Relaxed structures from a DFT study of the coincidence interface of Ru(0001) with Al-terminated α-Al2O3(0001)

They can include metastable forms and reference structures, such as a clean host or a free molecule. Learned potentials proposed many of the starting structures, and made any amorphous part.

A slab (Al32O48Ru49), relaxed in r2SCAN with the first 129 atoms held:
129
Lattice="8.113 4.684 0 -8.113 4.684 0 0 0 29.4761" pbc="T T F"
Ru -4.058 2.35 6.791
Ru -5.406 4.686 6.79
Ru -1.355 2.345 6.78
Ru 1.352 2.345 6.778
Ru 4.054 2.345 6.782
Ru -2.708 4.688 6.778
Ru 0.001 4.683 6.791
Ru 2.699 4.682 6.79
Ru 5.406 4.685 6.778
Ru 8.105 4.685 6.791
Ru -1.357 7.034 6.79
Ru 1.35 7.029 6.797
Ru -2.699 1.558 8.842
Ru -0.001 1.574 8.842
Ru 2.704 1.573 8.846
Ru -6.764 3.919 8.844
Ru -4.053 3.911 8.822
Ru -1.364 3.903 8.842
Ru 1.351 3.899 8.822
Ru 4.06 3.9 8.846
Ru 6.751 3.909 8.822
Ru -2.715 6.246 8.846
Ru -0.013 6.241 8.844
Ru 2.714 6.243 8.844
Ru 1.35 7.029 10.938
Ru -0.032 0.024 10.979
Ru -1.355 2.345 10.982
Ru 1.355 2.342 10.995
Ru 4.054 2.345 11.027
Ru -4.026 2.36 10.979
Ru -5.394 4.697 10.962
Ru -2.707 4.692 10.995
Ru -0.006 4.65 10.979
Ru 2.702 4.667 10.962
Ru 5.402 4.684 10.995
Ru -1.372 7.039 10.962
Ru -6.788 4.061 12.994
Ru -0.124 6.149 12.994
Ru 2.849 6.192 12.994
Ru 2.665 1.542 13.104
Ru 0.015 1.595 13.092
Ru -4.064 3.926 13.073
Ru -1.39 3.906 13.092
Ru 1.369 3.9 13.073
Ru 4.053 3.949 13.104
Ru -2.669 6.228 13.104
Ru 5.424 6.217 13.092
Ru -1.37 8.576 13.073
Ru 1.35 7.029 14.643
Al -0.007 0.024 15.384
Al -4.039 2.338 15.384
Al 4.054 2.345 15.381
Al -0.019 4.673 15.384
O 2.614 1.536 15.924
O 0.039 1.653 15.93
O -1.452 3.897 15.93
O 4.074 3.996 15.924
O -2.638 6.186 15.924
O 5.462 6.168 15.93
O 1.397 3.86 15.957
O 6.695 3.888 15.957
O -4.043 3.97 15.957
O 0.104 6.286 16.134
O 2.616 6.321 16.134
O 1.329 8.479 16.134
Al -1.355 2.345 16.846
Al -5.387 4.7 16.894
Al 2.701 4.66 16.894
Al -1.378 7.043 16.894
Al 1.347 2.344 17.102
Al -2.705 4.685 17.102
Al 5.407 4.69 17.102
Al 1.35 7.029 17.45
O -1.362 0.891 18.119
O -2.61 3.078 18.119
O -0.092 3.065 18.119
O 2.693 3.22 18.124
O -6.665 5.422 18.13
O -4.137 5.412 18.124
O 3.965 5.405 18.13
O -1.364 5.576 18.13
O -2.62 7.77 18.124
O -5.398 3.252 18.221
O 1.452 5.393 18.221
O -0.118 7.758 18.221
Al -0.01 0.035 19.025
Al -4.027 2.335 19.025
Al 4.054 2.345 18.995
Al -0.027 4.664 19.025
Al -1.355 2.345 19.436
Al -5.401 4.691 19.479
Al 2.7 4.676 19.479
Al -1.363 7.035 19.479
O -0.008 1.465 20.34
O -2.79 1.619 20.34
O 2.792 1.617 20.343
O 4.055 3.802 20.343
O -1.266 3.951 20.34
O -2.797 6.3 20.343
O -4.049 3.808 20.362
O 1.26 3.947 20.362
O -6.849 3.965 20.362
O 6.838 3.963 20.362
O -0.011 6.144 20.362
O 2.796 6.293 20.362
Al 1.348 2.344 21.357
Al -2.705 4.686 21.357
Al 5.406 4.689 21.357
Al 1.35 7.029 21.37
Al -4.059 2.348 21.62
Al 4.054 2.345 21.606
Al 0.001 4.685 21.62
Al 8.107 4.685 21.62
O 1.277 0.871 22.517
O 2.665 3.02 22.516
O 0.106 3.143 22.522
O -2.776 3.211 22.522
O 5.333 3.21 22.516
O -1.395 5.361 22.517
O 6.719 5.365 22.522
O -3.95 5.489 22.516
O 4.166 5.486 22.517
O 1.279 5.552 22.528
O 2.664 7.706 22.528
O 0.106 7.828 22.528
Al -1.355 2.345 22.716
Al -5.411 4.69 22.71
Al 2.704 4.685 22.71
Al -1.357 7.027 22.71

A slab (Al32O48Ru47), relaxed in r2SCAN with the first 127 atoms held:
127
Lattice="8.113 4.684 0 -8.113 4.684 0 0 0 29.4761" pbc="T T F"
Ru -4.008 2.381 7.366
Ru -5.346 4.722 7.371
Ru 0.057 0.036 7.354
Ru -1.298 2.368 7.376
Ru 1.413 2.382 7.371
Ru 4.118 2.381 7.37
Ru -2.649 4.71 7.369
Ru 0.055 4.712 7.365
Ru 2.752 4.724 7.369
Ru 5.464 4.718 7.36
Ru -1.298 7.061 7.36
Ru 1.399 7.065 7.376
Ru -2.652 1.59 9.411
Ru 0.054 1.59 9.414
Ru 2.759 1.596 9.423
Ru -6.713 3.941 9.413
Ru -3.998 3.938 9.419
Ru -1.298 3.936 9.428
Ru 1.409 3.942 9.419
Ru 4.115 3.939 9.411
Ru 6.815 3.939 9.411
Ru -2.648 6.283 9.411
Ru 0.048 6.281 9.412
Ru 2.757 6.281 9.428
Ru 1.413 2.39 11.547
Ru 5.51 4.687 11.549
Ru 0.026 0.018 11.56
Ru -4.009 2.383 11.571
Ru -1.3 2.355 11.558
Ru 4.123 2.384 11.571
Ru -5.34 4.717 11.551
Ru -2.643 4.714 11.551
Ru 0.057 4.708 11.57
Ru 2.759 4.727 11.556
Ru -1.301 7.117 11.552
Ru 1.387 7.07 11.553
Ru -2.578 1.496 13.6
Ru 2.674 1.551 13.605
Ru 0.055 1.685 13.611
Ru -6.636 3.889 13.61
Ru -1.376 3.883 13.611
Ru 1.49 3.905 13.614
Ru -3.984 4.026 13.615
Ru 4.144 4.007 13.61
Ru 2.667 6.247 13.611
Ru -2.581 6.264 13.608
Ru 0.013 6.387 13.597
Al 7.995 4.627 15.376
Al -4.039 2.35 15.526
Al 4.08 2.36 15.545
Al 0.009 4.704 15.526
O 0.036 1.623 15.951
O 2.61 1.557 15.973
O 1.428 3.83 15.984
O -1.448 3.885 15.979
O -4.018 4.017 15.985
O 4.099 4.027 15.987
O -2.617 6.166 15.991
O 2.601 6.244 15.982
O 5.489 6.163 15.981
O 0.034 6.368 15.984
O 1.378 8.534 15.952
O 6.642 3.894 16.088
Al -1.334 2.332 16.894
Al -5.433 4.689 16.882
Al 2.708 4.696 16.91
Al -1.35 7.041 16.93
Al 1.349 2.334 17.149
Al -2.704 4.687 17.176
Al 5.424 4.683 17.192
Al 1.343 7.047 17.161
O -2.613 3.075 18.143
O -0.083 3.071 18.135
O -5.415 3.234 18.134
O 2.702 3.23 18.146
O -6.669 5.419 18.145
O -4.151 5.416 18.146
O 1.444 5.422 18.144
O -1.355 0.903 18.174
O 3.969 5.417 18.153
O -1.353 5.567 18.154
O -0.081 7.742 18.181
O -2.622 7.751 18.183
Al 0.001 0.002 19.026
Al 4.049 2.341 19.039
Al -4.058 2.351 19.028
Al 0.004 4.684 19.029
Al -1.354 2.341 19.472
Al -5.41 4.69 19.464
Al 2.705 4.688 19.475
Al -1.354 7.028 19.487
O -4.06 3.805 20.35
O 0 1.465 20.359
O -2.794 1.618 20.36
O 2.792 1.613 20.357
O 4.05 3.806 20.365
O -6.845 3.962 20.357
O -1.263 3.953 20.353
O 1.265 3.958 20.353
O 6.848 3.956 20.366
O -0.003 6.143 20.363
O -2.793 6.296 20.368
O 2.791 6.3 20.352
Al 1.351 2.344 21.364
Al -2.706 4.686 21.365
Al 5.408 4.687 21.368
Al 1.352 7.03 21.363
Al -0.001 0.004 21.624
Al -4.058 2.344 21.622
Al 4.056 2.344 21.631
Al -0.001 4.687 21.624
O 1.279 0.87 22.528
O 2.663 3.02 22.529
O 0.109 3.145 22.525
O -2.777 3.212 22.523
O 5.337 3.211 22.533
O -1.392 5.362 22.528
O 6.721 5.364 22.53
O -3.949 5.483 22.529
O 4.165 5.487 22.528
O 1.282 5.553 22.525
O 2.665 7.704 22.524
O 0.11 7.828 22.527
Al -1.353 2.346 22.716
Al -5.412 4.685 22.717
Al 2.704 4.686 22.721
Al -1.352 7.028 22.719

A slab (Al32O48Ru47), relaxed in r2SCAN with the first 127 atoms held:
127
Lattice="8.113 4.684 0 -8.113 4.684 0 0 0 29.4761" pbc="T T F"
Ru -3.996 2.379 7.335
Ru -5.363 4.722 7.334
Ru -1.3 2.375 7.325
Ru 1.397 2.378 7.341
Ru 4.103 2.379 7.331
Ru -8.06 4.709 7.33
Ru -2.651 4.716 7.325
Ru 0.055 4.717 7.319
Ru 2.765 4.72 7.336
Ru 5.462 4.707 7.334
Ru -1.3 7.05 7.341
Ru 1.412 7.064 7.336
Ru -2.65 1.597 9.376
Ru 0.046 1.594 9.377
Ru 2.756 1.595 9.393
Ru -6.706 3.939 9.384
Ru -4 3.936 9.376
Ru -1.299 3.936 9.376
Ru 1.399 3.938 9.378
Ru 4.113 3.935 9.384
Ru 6.813 3.934 9.393
Ru -2.654 6.272 9.376
Ru 0.052 6.271 9.379
Ru 2.757 6.278 9.388
Ru -3.991 2.382 11.537
Ru -1.303 2.431 11.517
Ru 1.385 2.384 11.518
Ru 4.102 2.381 11.536
Ru -8.058 4.706 11.535
Ru -5.356 4.724 11.521
Ru -2.604 4.685 11.514
Ru 0.024 4.7 11.526
Ru 2.771 4.714 11.516
Ru 5.468 4.711 11.516
Ru -1.302 7.037 11.523
Ru 1.411 7.072 11.513
Ru -2.583 1.578 13.573
Ru 2.665 1.561 13.576
Ru 0.01 1.701 13.562
Ru -6.625 3.903 13.58
Ru 1.475 3.887 13.576
Ru -3.97 4.004 13.575
Ru 4.127 4.024 13.58
Ru -2.58 6.178 13.565
Ru 2.672 6.232 13.57
Ru 0.053 6.366 13.576
Ru -1.377 8.564 13.576
Al -0.118 4.626 15.344
Al 0.007 0.018 15.492
Al -4.034 2.358 15.511
Al -4.04 7.032 15.492
O 2.599 1.557 15.948
O 1.377 3.848 15.917
O 6.663 3.882 15.945
O -2.625 6.161 15.948
O 2.609 6.238 15.939
O 0.035 6.305 15.917
O 0.033 1.681 15.951
O -4.016 4.024 15.954
O 4.094 4.014 15.952
O 5.494 6.164 15.958
O 1.426 8.512 15.951
O -1.473 3.892 16.054
Al 2.678 4.687 16.848
Al -1.352 2.354 16.896
Al -5.407 4.694 16.876
Al -1.335 7.014 16.86
Al 1.341 2.361 17.127
Al 5.408 4.685 17.142
Al 1.348 7.016 17.115
Al -2.69 4.681 17.158
O -1.354 0.88 18.121
O -2.623 3.065 18.15
O -0.082 3.056 18.147
O -5.412 3.228 18.113
O 2.697 3.232 18.1
O -6.671 5.42 18.111
O -4.145 5.415 18.12
O 1.442 5.417 18.111
O 3.961 5.414 18.112
O -1.356 5.585 18.14
O -2.614 7.757 18.11
O -0.084 7.753 18.101
Al 4.053 2.348 18.994
Al -8.111 4.682 18.995
Al 0 4.684 18.993
Al 4.047 7.023 19.005
Al -5.409 4.686 19.441
Al 2.701 4.688 19.431
Al -1.355 7.023 19.438
Al -1.356 2.342 19.453
O -0.005 1.457 20.331
O 2.789 1.614 20.32
O -4.065 3.804 20.333
O 4.051 3.803 20.317
O -6.849 3.956 20.32
O -1.266 3.954 20.333
O 1.266 3.96 20.324
O -0.002 6.147 20.326
O -2.796 6.3 20.327
O 2.79 6.295 20.325
O 5.319 6.294 20.335
O -1.264 8.634 20.32
Al 1.35 2.344 21.33
Al -2.707 4.685 21.336
Al 5.406 4.683 21.332
Al 1.349 7.026 21.332
Al -0.002 0.001 21.591
Al 4.053 2.342 21.589
Al -0.003 4.686 21.592
Al 4.054 7.025 21.598
O 1.281 0.867 22.492
O 2.663 3.018 22.491
O 0.109 3.142 22.494
O -2.778 3.209 22.5
O 5.334 3.209 22.49
O -1.394 5.362 22.496
O 6.72 5.359 22.495
O -3.95 5.485 22.494
O 4.162 5.481 22.496
O 1.277 5.552 22.495
O 2.661 7.701 22.496
O 0.108 7.827 22.492
Al -1.354 2.342 22.685
Al -5.411 4.683 22.686
Al 2.699 4.683 22.683
Al -1.355 7.028 22.682

A slab (Al32O48Ru48), relaxed in r2SCAN with the first 128 atoms held:
128
Lattice="8.113 4.684 0 -8.113 4.684 0 0 0 29.4761" pbc="T T F"
Ru -4.057 2.342 7.264
Ru -5.41 4.684 7.268
Ru -0.001 0 7.264
Ru -1.353 2.342 7.268
Ru 1.351 2.342 7.268
Ru 4.056 2.342 7.264
Ru -2.705 4.684 7.268
Ru -0.001 4.684 7.264
Ru 2.703 4.684 7.268
Ru 5.408 4.684 7.268
Ru -1.353 7.026 7.268
Ru 1.351 7.026 7.268
Ru -2.704 1.561 9.316
Ru -0.001 1.563 9.316
Ru 2.702 1.561 9.316
Ru -6.76 3.903 9.316
Ru -4.057 3.905 9.316
Ru -1.355 3.903 9.316
Ru 1.353 3.903 9.316
Ru 4.055 3.905 9.316
Ru 6.758 3.903 9.316
Ru -2.704 6.245 9.316
Ru -0.001 6.247 9.316
Ru 2.702 6.245 9.316
Ru -0.001 0 11.473
Ru -4.057 2.342 11.473
Ru -1.353 2.342 11.461
Ru 1.351 2.342 11.457
Ru 4.056 2.342 11.473
Ru -5.41 4.684 11.461
Ru -2.705 4.684 11.457
Ru -0.001 4.684 11.473
Ru 2.703 4.684 11.461
Ru 5.408 4.684 11.457
Ru -1.353 7.026 11.461
Ru 1.351 7.026 11.457
Ru 2.642 1.53 13.525
Ru 0.002 1.631 13.525
Ru -1.414 3.872 13.525
Ru 1.409 3.866 13.525
Ru 6.699 3.872 13.525
Ru -4.054 3.973 13.525
Ru 4.059 3.973 13.525
Ru -2.647 6.208 13.525
Ru 2.642 6.214 13.525
Ru 5.466 6.208 13.525
Ru 0.002 6.315 13.525
Ru 1.409 8.55 13.525
Al -0.001 0 15.482
Al -4.057 2.342 15.482
Al 4.056 2.342 15.482
Al -0.001 4.684 15.482
O 2.598 1.544 15.956
O 0.036 1.662 15.956
O 1.419 3.821 15.956
O -1.459 3.886 15.956
O 6.654 3.886 15.956
O -4.02 4.004 15.956
O 4.093 4.004 15.956
O -2.637 6.163 15.956
O 2.598 6.228 15.956
O 5.476 6.163 15.956
O 0.036 6.346 15.956
O 1.419 8.505 15.956
Al -1.353 2.342 16.871
Al -5.41 4.684 16.871
Al 2.703 4.684 16.871
Al -1.353 7.026 16.871
Al 1.351 2.342 17.136
Al -2.705 4.684 17.136
Al 5.408 4.684 17.136
Al 1.351 7.026 17.136
O -1.356 0.885 18.121
O -2.614 3.074 18.121
O -0.09 3.069 18.121
O -5.413 3.227 18.121
O 2.7 3.227 18.121
O -6.67 5.416 18.121
O -4.146 5.411 18.121
O 1.443 5.416 18.121
O 3.967 5.411 18.121
O -1.356 5.569 18.121
O -2.614 7.758 18.121
O -0.09 7.753 18.121
Al -0.001 0 18.999
Al -4.057 2.342 18.999
Al 4.056 2.342 18.999
Al -0.001 4.684 18.999
Al -1.353 2.342 19.441
Al -5.41 4.684 19.441
Al 2.703 4.684 19.441
Al -1.353 7.026 19.441
O -0.003 1.461 20.326
O -2.792 1.614 20.326
O -4.06 3.803 20.326
O 4.053 3.803 20.326
O -6.848 3.956 20.326
O -1.264 3.952 20.326
O 1.265 3.956 20.326
O -0.003 6.145 20.326
O -5.321 6.294 20.326
O -2.792 6.298 20.326
O 2.792 6.294 20.326
O -1.264 8.636 20.326
Al 1.351 2.342 21.332
Al -2.705 4.684 21.332
Al 5.408 4.684 21.332
Al 1.351 7.026 21.332
Al -0.001 0 21.592
Al -4.057 2.342 21.592
Al 4.056 2.342 21.592
Al -0.001 4.684 21.592
O 1.28 0.867 22.494
O 2.664 3.018 22.494
O 0.109 3.142 22.494
O -2.776 3.209 22.494
O 5.337 3.209 22.494
O -1.392 5.36 22.494
O 6.721 5.36 22.494
O -3.947 5.484 22.494
O 4.166 5.484 22.494
O 1.28 5.551 22.494
O 2.664 7.702 22.494
O 0.109 7.826 22.494
Al -1.353 2.342 22.683
Al -5.41 4.684 22.683
Al 2.703 4.684 22.683
Al -1.353 7.026 22.683

A slab (Al32O48Ru49), relaxed in r2SCAN with the first 129 atoms held:
129
Lattice="8.113 4.684 0 -8.113 4.684 0 0 0 29.4761" pbc="T T F"
Ru -4.059 2.345 6.783
Ru -5.414 4.682 6.791
Ru -1.357 2.349 6.791
Ru 1.35 2.345 6.798
Ru 4.055 2.35 6.792
Ru -8.112 4.683 6.792
Ru -2.708 4.684 6.779
Ru -0.008 4.685 6.792
Ru 2.707 4.686 6.791
Ru 5.404 4.688 6.779
Ru -1.355 7.029 6.78
Ru 1.352 7.029 6.779
Ru -0.013 1.556 8.845
Ru -4.053 3.9 8.847
Ru -1.362 3.909 8.823
Ru 1.348 3.919 8.845
Ru 4.06 3.911 8.823
Ru 6.749 3.902 8.843
Ru -5.399 6.243 8.845
Ru -2.699 6.242 8.843
Ru 5.398 6.245 8.847
Ru -0.001 6.258 8.843
Ru 2.704 6.257 8.847
Ru 1.351 8.582 8.823
Ru 1.35 2.345 10.938
Ru -4.059 2.345 11.029
Ru -1.372 2.355 10.963
Ru 4.088 2.36 10.98
Ru -5.411 4.666 10.963
Ru -2.711 4.684 10.996
Ru -0.033 4.708 10.98
Ru 2.719 4.697 10.963
Ru 5.406 4.692 10.996
Ru -1.355 7.029 10.983
Ru 1.355 7.026 10.996
Ru -0.006 9.334 10.98
Ru -0.125 1.464 12.994
Ru 1.324 4.062 12.994
Ru -5.263 6.192 12.994
Ru -2.669 1.543 13.105
Ru -6.744 3.9 13.073
Ru -4.06 3.949 13.105
Ru -1.37 3.892 13.073
Ru 4.049 3.926 13.073
Ru 6.723 3.906 13.093
Ru -2.689 6.217 13.093
Ru 2.665 6.225 13.105
Ru 0.015 6.279 13.093
Ru 1.35 2.345 14.642
Al -4.059 2.345 15.38
Al -0.007 4.707 15.383
Al 8.095 4.673 15.383
Al -4.039 7.022 15.383
O 6.661 3.898 15.928
O -4.039 3.996 15.923
O -2.651 6.168 15.928
O 2.614 6.22 15.923
O 5.474 6.186 15.923
O 0.039 6.337 15.928
O -1.418 3.888 15.957
O 4.07 3.969 15.957
O 1.396 8.544 15.957
O 0.104 1.602 16.134
O 2.616 1.637 16.134
O 1.329 3.795 16.134
Al -1.355 7.029 16.844
Al -1.378 2.359 16.893
Al -5.412 4.66 16.893
Al 2.725 4.7 16.893
Al -2.706 4.689 17.102
Al 5.408 4.685 17.102
Al 1.347 7.028 17.102
Al 1.35 2.345 17.449
O -1.364 0.891 18.129
O -2.62 3.086 18.123
O -5.42 3.22 18.123
O -4.148 5.405 18.129
O 1.448 5.422 18.129
O 3.976 5.412 18.123
O -1.362 5.575 18.118
O -0.092 7.749 18.118
O -2.61 7.762 18.118
O -0.118 3.074 18.221
O 2.715 3.251 18.221
O -6.661 5.393 18.221
Al -4.059 2.345 18.994
Al -0.01 4.719 19.025
Al -4.027 7.019 19.025
Al -0.027 9.348 19.025
Al -1.355 7.029 19.435
Al -1.363 2.351 19.479
Al -5.413 4.676 19.479
Al 2.712 4.691 19.479
O -2.797 1.615 20.342
O -4.058 3.802 20.342
O -0.008 6.149 20.34
O -2.79 6.303 20.34
O 2.792 6.301 20.342
O -1.266 8.635 20.34
O -0.011 1.46 20.362
O 4.064 3.808 20.362
O -1.275 3.963 20.362
O 1.264 3.965 20.362
O -5.317 6.293 20.362
O 1.26 8.63 20.362
Al 1.35 2.345 21.37
Al -2.707 4.689 21.357
Al 5.408 4.685 21.357
Al 1.348 7.028 21.357
Al 0.001 0.001 21.619
Al -4.059 2.345 21.606
Al 4.054 2.348 21.619
Al -0.006 4.685 21.619
O 1.279 0.867 22.527
O 2.664 3.022 22.527
O 0.105 3.144 22.527
O -2.78 3.21 22.516
O 5.337 3.211 22.522
O -1.394 5.365 22.522
O 6.718 5.361 22.516
O -3.947 5.486 22.516
O 4.163 5.488 22.516
O 1.277 5.555 22.516
O 2.665 7.704 22.516
O 0.106 7.827 22.522
Al -1.357 2.343 22.709
Al -5.409 4.685 22.709
Al 2.702 4.69 22.709
Al -1.355 7.029 22.717

A slab (Al32O48Ru47), relaxed in r2SCAN with the first 127 atoms held:
127
Lattice="8.113 4.684 0 -8.113 4.684 0 0 0 29.4761" pbc="T T F"
Ru -4.123 2.38 7.575
Ru -5.48 4.725 7.593
Ru -1.417 2.378 7.582
Ru 1.295 2.384 7.591
Ru 3.991 2.371 7.587
Ru -2.768 4.712 7.598
Ru -0.059 4.724 7.587
Ru 2.647 4.724 7.598
Ru 5.345 4.721 7.582
Ru 8.041 4.725 7.592
Ru -1.418 7.054 7.591
Ru 1.28 7.066 7.592
Ru -0.068 1.598 9.633
Ru 2.638 1.601 9.641
Ru -6.825 3.94 9.645
Ru -4.12 3.933 9.635
Ru -1.414 3.934 9.634
Ru 1.289 3.941 9.649
Ru 3.998 3.941 9.633
Ru 6.694 3.943 9.633
Ru -0.069 6.282 9.641
Ru 2.646 6.284 9.636
Ru 5.344 6.282 9.633
Ru -2.769 6.28 9.65
Ru -1.464 2.347 11.774
Ru 1.289 2.387 11.773
Ru 3.99 2.369 11.793
Ru -5.479 4.734 11.773
Ru -2.767 4.699 11.775
Ru -0.057 4.728 11.792
Ru 2.66 4.729 11.78
Ru 8.036 4.727 11.793
Ru 5.348 4.777 11.771
Ru 4.021 7.046 11.782
Ru -1.424 7.058 11.778
Ru 1.273 7.061 11.769
Ru 2.554 1.569 13.837
Ru -0.085 1.666 13.83
Ru -1.488 3.85 13.818
Ru 1.375 3.9 13.833
Ru 6.62 3.934 13.832
Ru -4.114 4.025 13.832
Ru 4.043 4.052 13.822
Ru -2.694 6.218 13.833
Ru 2.563 6.238 13.833
Ru -0.077 6.37 13.837
Ru 1.37 8.573 13.827
Al 4.158 6.959 15.597
Al 4.034 2.36 15.747
Al -0.029 4.688 15.748
Al 8.078 4.702 15.766
O 2.58 1.545 16.207
O 0.018 1.683 16.212
O 1.41 3.836 16.201
O -1.482 3.878 16.206
O 6.626 3.884 16.209
O -4.03 3.959 16.173
O 4.08 4.021 16.203
O -2.658 6.163 16.203
O 2.626 6.252 16.173
O 0.019 6.354 16.206
O 1.397 8.515 16.195
O 5.469 6.153 16.31
Al -5.407 4.666 17.103
Al 2.697 4.711 17.116
Al -1.371 7.03 17.132
Al -1.372 2.343 17.152
Al 1.343 2.347 17.397
Al -2.725 4.672 17.382
Al 5.395 4.704 17.413
Al 1.354 7.033 17.371
O -1.352 0.886 18.404
O -2.615 3.091 18.403
O -0.095 3.077 18.376
O -5.422 3.231 18.366
O 2.693 3.232 18.364
O -6.678 5.414 18.367
O -4.157 5.41 18.355
O 1.432 5.425 18.356
O 3.945 5.407 18.395
O -1.368 5.571 18.366
O -2.627 7.761 18.375
O -0.099 7.757 18.367
Al -4.066 2.348 19.248
Al 4.043 2.342 19.25
Al -0.009 4.693 19.25
Al 8.111 4.684 19.261
Al -1.36 2.346 19.708
Al -5.42 4.686 19.686
Al 2.699 4.689 19.693
Al -1.362 7.031 19.696
O -0.007 1.466 20.589
O -2.801 1.617 20.588
O 2.784 1.613 20.571
O -4.072 3.807 20.579
O 4.046 3.803 20.581
O -6.857 3.96 20.579
O -1.269 3.958 20.585
O 1.258 3.962 20.575
O 6.842 3.953 20.586
O -0.01 6.149 20.574
O -2.802 6.299 20.574
O 2.781 6.3 20.58
Al 1.345 2.346 21.586
Al -2.714 4.688 21.584
Al 5.4 4.688 21.59
Al 1.344 7.03 21.585
Al 4.049 2.346 21.843
Al -0.009 4.688 21.845
Al 4.047 7.029 21.845
Al -0.008 0.005 21.852
O 2.658 3.022 22.745
O 0.103 3.146 22.75
O -2.785 3.214 22.749
O 5.329 3.212 22.749
O -1.4 5.366 22.747
O -3.955 5.488 22.745
O 1.271 5.554 22.747
O 2.656 7.705 22.75
O 1.276 0.871 22.751
O 6.713 5.364 22.755
O 4.156 5.487 22.751
O 0.103 7.829 22.751
Al -1.361 2.348 22.94
Al -5.415 4.686 22.938
Al 2.694 4.688 22.937
Al -1.36 7.031 22.941

A slab (Al32O48Ru48), relaxed in r2SCAN with the first 128 atoms held:
128
Lattice="8.113 4.684 0 -8.113 4.684 0 0 0 29.4761" pbc="T T F"
Ru -0.001 0.001 7.334
Ru 1.351 7.027 7.339
Ru -4.058 2.343 7.334
Ru -1.353 2.343 7.339
Ru 1.351 2.343 7.339
Ru 4.055 2.343 7.334
Ru -5.41 4.685 7.339
Ru -2.705 4.685 7.339
Ru -0.001 4.685 7.334
Ru 2.703 4.685 7.339
Ru 5.408 4.685 7.339
Ru -1.353 7.027 7.339
Ru -2.704 1.561 9.386
Ru -0.001 1.564 9.386
Ru 2.702 1.561 9.386
Ru -6.76 3.903 9.386
Ru -4.058 3.906 9.386
Ru -1.355 3.903 9.386
Ru 1.353 3.903 9.386
Ru 4.055 3.906 9.386
Ru 6.758 3.903 9.386
Ru -2.704 6.245 9.386
Ru -0.001 6.248 9.386
Ru 2.702 6.245 9.386
Ru -0.001 0.001 11.543
Ru -4.058 2.343 11.543
Ru -1.353 2.343 11.532
Ru 1.351 2.343 11.527
Ru 4.055 2.343 11.543
Ru -5.41 4.685 11.532
Ru -2.705 4.685 11.527
Ru -0.001 4.685 11.543
Ru 2.703 4.685 11.532
Ru 5.408 4.685 11.527
Ru -1.353 7.027 11.532
Ru 1.351 7.027 11.527
Ru 2.642 1.53 13.595
Ru 0.002 1.631 13.595
Ru -1.415 3.872 13.595
Ru 1.409 3.867 13.595
Ru 6.698 3.872 13.595
Ru -4.054 3.973 13.595
Ru 4.059 3.973 13.595
Ru -2.647 6.209 13.595
Ru 2.642 6.214 13.595
Ru 5.466 6.209 13.595
Ru 0.002 6.315 13.595
Ru 1.409 8.551 13.595
Al -0.001 0.001 15.549
Al -4.058 2.343 15.549
Al 4.055 2.343 15.549
Al -0.001 4.685 15.549
O 2.598 1.544 16.024
O 0.036 1.662 16.024
O 1.419 3.822 16.024
O -1.459 3.886 16.024
O 6.654 3.886 16.024
O -4.02 4.004 16.024
O 4.093 4.004 16.024
O -2.637 6.164 16.024
O 2.598 6.228 16.024
O 5.476 6.164 16.024
O 0.036 6.346 16.024
O 1.419 8.506 16.024
Al -1.353 2.343 16.94
Al -5.41 4.685 16.94
Al 2.703 4.685 16.94
Al -1.353 7.027 16.94
Al 1.351 2.343 17.204
Al -2.705 4.685 17.204
Al 5.408 4.685 17.204
Al 1.351 7.027 17.204
O -1.356 0.886 18.19
O -2.614 3.074 18.19
O -0.09 3.069 18.19
O -5.413 3.228 18.19
O 2.7 3.228 18.19
O -6.67 5.416 18.19
O -4.147 5.411 18.19
O 1.443 5.416 18.19
O 3.966 5.411 18.19
O -1.356 5.57 18.19
O -2.614 7.758 18.19
O -0.09 7.753 18.19
Al -0.001 0.001 19.068
Al -4.058 2.343 19.068
Al 4.055 2.343 19.068
Al -0.001 4.685 19.068
Al -1.353 2.343 19.51
Al -5.41 4.685 19.51
Al 2.703 4.685 19.51
Al -1.353 7.027 19.51
O -0.003 1.461 20.395
O -2.792 1.614 20.395
O -4.06 3.803 20.395
O 4.053 3.803 20.395
O -6.849 3.957 20.395
O -1.264 3.953 20.395
O 1.264 3.957 20.395
O -0.003 6.145 20.395
O -5.321 6.295 20.395
O -2.792 6.299 20.395
O 2.792 6.295 20.395
O -1.264 8.637 20.395
Al 1.351 2.343 21.401
Al -2.705 4.685 21.401
Al 5.408 4.685 21.401
Al 1.351 7.027 21.401
Al -0.001 0.001 21.662
Al -4.058 2.343 21.662
Al 4.055 2.343 21.662
Al -0.001 4.685 21.662
O 1.28 0.867 22.564
O 2.664 3.019 22.564
O 0.109 3.142 22.564
O -2.776 3.209 22.564
O 5.337 3.209 22.564
O -1.392 5.361 22.564
O 6.721 5.361 22.564
O -3.947 5.484 22.564
O 4.166 5.484 22.564
O 1.28 5.551 22.564
O 2.664 7.703 22.564
O 0.109 7.826 22.564
Al -1.353 2.343 22.754
Al -5.41 4.685 22.754
Al 2.703 4.685 22.754
Al -1.353 7.027 22.754
